Relaxed structures: In0.75Al0.25As/In0.0625Ga0.9375Sb on In0.75Al0.25As(110)

Each layer is strained to the substrate's lattice, and an alloy is one quasirandom cell.

Bulk In0.0625Ga0.9375Sb, strained in its (110) plane (In0.0625Ga0.9375Sb), relaxed in r2SCAN+rVV10:
{"group": "Pmm2", "cell": {"a": 8.458, "b": 8.819, "c": 11.962}, "sites": [["Ga", "1a", 0, 0, 0.4978], ["Ga", "1a", 0, 0, 0.9984], ["Ga", "1b", 0, 0.5, 0.4988], ["Ga", "1b", 0, 0.5, 0.9988], ["Ga", "1c", 0.5, 0, 0.4982], ["Ga", "1c", 0.5, 0, 0.9987], ["Ga", "1d", 0.5, 0.5, 0.4985], ["Ga", "4i", 0.2475, 0.2481, 0.7464], ["Ga", "4i", 0.2484, 0.248, 0.2504], ["In", "1d", 0.5, 0.5, 0.9969], ["Sb", "2e", 0.2482, 0, 0.6245], ["Sb", "2e", 0.2498, 0, 0.1267], ["Sb", "2f", 0.2405, 0.5, 0.1333], ["Sb", "2f", 0.2501, 0.5, 0.6268], ["Sb", "2g", 0, 0.2487, 0.3786], ["Sb", "2g", 0, 0.2501, 0.8769], ["Sb", "2h", 0.5, 0.2394, 0.87], ["Sb", "2h", 0.5, 0.25, 0.3767]]}

A superlattice of the two layers (8 Al, 32 As, 30 Ga, 26 In and 32 Sb atoms), relaxed in r2SCAN:
128
Lattice="8.4584 0 0 0 11.962 0 0 0 34.5351" pbc="T T T"
As 6.337 4.347 1.004
As 2.118 4.361 0.981
As 2.114 10.336 1.044
As 6.342 10.339 1.008
In 4.231 5.889 1.065
In 8.453 5.889 1.1
In 4.228 11.883 1.121
In 8.456 11.876 1.088
As 0.003 1.423 3.222
In 2.135 2.93 3.189
In 6.318 2.929 3.232
In 2.133 8.845 3.228
In 6.322 8.842 3.176
As 4.219 1.334 3.35
As 4.228 7.279 3.287
As 8.457 7.32 3.312
As 2.115 4.576 5.261
As 6.342 4.61 5.295
Al 0.017 5.929 5.331
Al 4.211 5.921 5.324
As 6.242 10.45 5.255
In 0.022 11.829 5.316
Al 4.212 11.841 5.338
As 2.22 10.362 5.397
As 4.23 1.335 7.317
In 2.137 2.926 7.319
In 6.321 2.931 7.332
As 0.102 7.407 7.312
As 4.128 7.379 7.315
In 6.328 8.845 7.329
As -0.001 1.429 7.394
Al 2.134 8.847 7.355
As 2.118 10.232 9.41
As 2.127 4.359 9.505
As 6.336 4.389 9.503
In 0.018 5.912 9.516
In 4.216 5.912 9.511
As 6.347 10.315 9.501
In 0.024 11.832 9.495
In 4.212 11.836 9.525
As 0.009 1.384 11.638
In 2.133 2.908 11.678
In 6.325 2.911 11.678
As 4.23 7.304 11.739
In 2.129 8.857 11.663
In 6.332 8.856 11.675
As 4.218 1.304 11.769
As 0.002 7.322 11.758
As 2.124 4.579 13.715
As 6.339 4.6 13.724
Al 0.017 5.912 13.776
Al 4.219 5.907 13.755
As 2.22 10.362 13.832
As 6.245 10.45 13.753
In 0.022 11.83 13.767
Al 4.215 11.837 13.791
Al 2.152 8.799 15.748
As 4.229 1.334 15.786
As 0.002 1.526 15.772
In 2.166 2.968 15.791
In 6.294 2.967 15.784
As 4.137 7.325 15.785
As 0.097 7.388 15.776
In 6.316 8.817 15.802
In 0.033 0.1 17.933
Ga 4.205 0.066 17.901
Ga 0.025 6.122 17.91
Ga 4.209 6.117 17.944
Sb 2.197 10.36 17.921
Sb 6.342 4.609 18.044
Sb 2.12 4.566 18.084
Sb 6.269 10.456 18.058
Sb 4.222 1.549 20.124
Sb 0.004 1.63 20.248
Ga 6.321 3.121 20.218
Sb 4.226 7.546 20.181
Sb 0.003 7.552 20.155
Ga 2.123 9.077 20.213
Ga 2.136 3.118 20.271
Ga 6.335 9.067 20.269
Ga 4.23 0.122 22.358
Ga 8.456 0.119 22.385
Sb 2.131 4.584 22.437
Sb 6.325 4.57 22.41
Ga 4.232 6.1 22.37
Ga 8.454 6.086 22.361
Sb 2.114 10.553 22.397
Sb 6.343 10.55 22.436
Sb 0 1.65 24.506
Sb 4.228 1.564 24.58
Ga 2.136 3.125 24.619
Ga 6.321 3.125 24.606
Sb 4.23 7.528 24.572
Sb 8.457 7.548 24.57
Ga 2.127 9.063 24.583
Ga 6.331 9.063 24.611
In 0 0.133 26.808
Ga 4.226 0.104 26.784
Sb 2.113 4.564 26.827
Sb 6.343 4.562 26.82
Ga 4.227 6.091 26.789
Ga 8.457 6.097 26.778
Sb 2.193 10.456 26.816
Sb 6.263 10.462 26.83
Sb 4.226 1.572 28.985
Sb 4.228 7.513 29.013
Sb 8.456 7.548 28.986
Ga 2.13 9.055 29.046
Ga 6.325 9.054 29.048
Sb 8.457 1.666 29.103
Ga 2.138 3.14 29.052
Ga 6.316 3.14 29.051
Ga 0 0.115 31.2
Ga 4.226 0.114 31.18
Ga 4.227 6.105 31.22
Ga 8.457 6.1 31.186
Sb 2.112 10.544 31.233
Sb 6.343 10.549 31.222
Sb 2.122 4.581 31.254
Sb 6.333 4.58 31.259
Sb 4.227 1.563 33.376
Sb 8.457 1.563 33.375
Ga 2.111 3.089 33.434
Ga 6.343 3.088 33.444
Sb 4.229 7.587 33.379
Sb 8.455 7.56 33.377
Ga 6.348 9.1 33.435
Ga 2.106 9.098 33.46
